Computed properties of Sr2NiAl2Ga (P-6m2)

Sr2NiAl2Ga was built from Sr2PdGa3 (P-6m2; itself a constructed crystal) by replacing 66.7% of the Ga by Al in an ordered pattern, then replacing Pd by Ni.

r2SCAN: meta-GGA DFT (our DFT code), gave the structure
PBEsol: plane-wave DFT (our DFT code), relaxed for itself
MACE-MPA-0: machine-learned potential, relaxed for itself

Computing times, on virtual CPUs of a shared AMD EPYC server
Method | k-points | One run
r2SCAN (our DFT code) | 9×9×4 | 40 s on 1 CPU
r2SCAN (VASP) | 9×9×4 | not given
PBEsol (our DFT code) | 9×9×4 | 30 s on 1 CPU
OFR2 (VASP) | 9×9×4 | not given
HSE06 (our DFT code) | 7×7×3 | 57 s on 2 CPUs
MACE-MPA-0 | n/a | under 1 s on 1 CPU
PBEsol+DMFT (w2dynamics) | 10×10×4 | not given
One run is the wall time to compute the 6-atom cell from scratch, at fixed geometry with those k-points, plus any analysis of its bands, orbitals and charges, which differs between methods. DMFT's k-points and times are for primitive cells, which can have fewer atoms, and one run covers its bands and all the iterations of its loop.

The properties listed below are for a state with no moment on Ni. The density of states is a broadened average over interpolated bands, and can be 20% or more from the value at the Fermi level itself.

Formation energy (eV/atom): r2SCAN gives −0.289, PBEsol gives −0.243, MACE-MPA-0 gives −0.271
Volume per atom (Å³): r2SCAN gives 25.31, PBEsol gives 24.31, MACE-MPA-0 gives 25.52
Bulk modulus (GPa): PBEsol gives 44, MACE-MPA-0 gives 44
Density of states at E_F (states/eV per atom): r2SCAN gives 0.69, PBEsol gives 0.73
Shear modulus (GPa): MACE-MPA-0 gives 24
Debye temperature from elasticity (K): MACE-MPA-0 gives 279

It has no band gap in r2SCAN. It has none in HSE06 either. Local-orbital BLYP in the program SIESTA disagrees on the formation energy, giving −0.454 eV/atom. Dynamical mean-field theory (PBEsol+DMFT in w2dynamics; U = 8.5 eV and J = 0.93 eV on Ni d) describes the paramagnet at 600 K. Such results depend on U and J. The paramagnet is a Fermi liquid. It has a mass enhancement of 1.1 and no large unscreened d moment.

At 0 K, PBEsol finds no imaginary vibration at the zone centre.

data_Sr2NiAl2Ga
_symmetry_space_group_name_H-M 'P-6m2'
_symmetry_Int_Tables_number 187
_cell_length_a 4.275
_cell_length_b 4.275
_cell_length_c 9.596
_cell_angle_alpha 90
_cell_angle_beta 90
_cell_angle_gamma 120
loop_
_atom_site_label
_atom_site_fract_x
_atom_site_fract_y
_atom_site_fract_z
Al1 0.3333 0.6667 0.5
Al2 0.6667 0.3333 0
Ga1 0.6667 0.3333 0.5
Sr1 0 0 0.2426
Ni1 0.3333 0.6667 0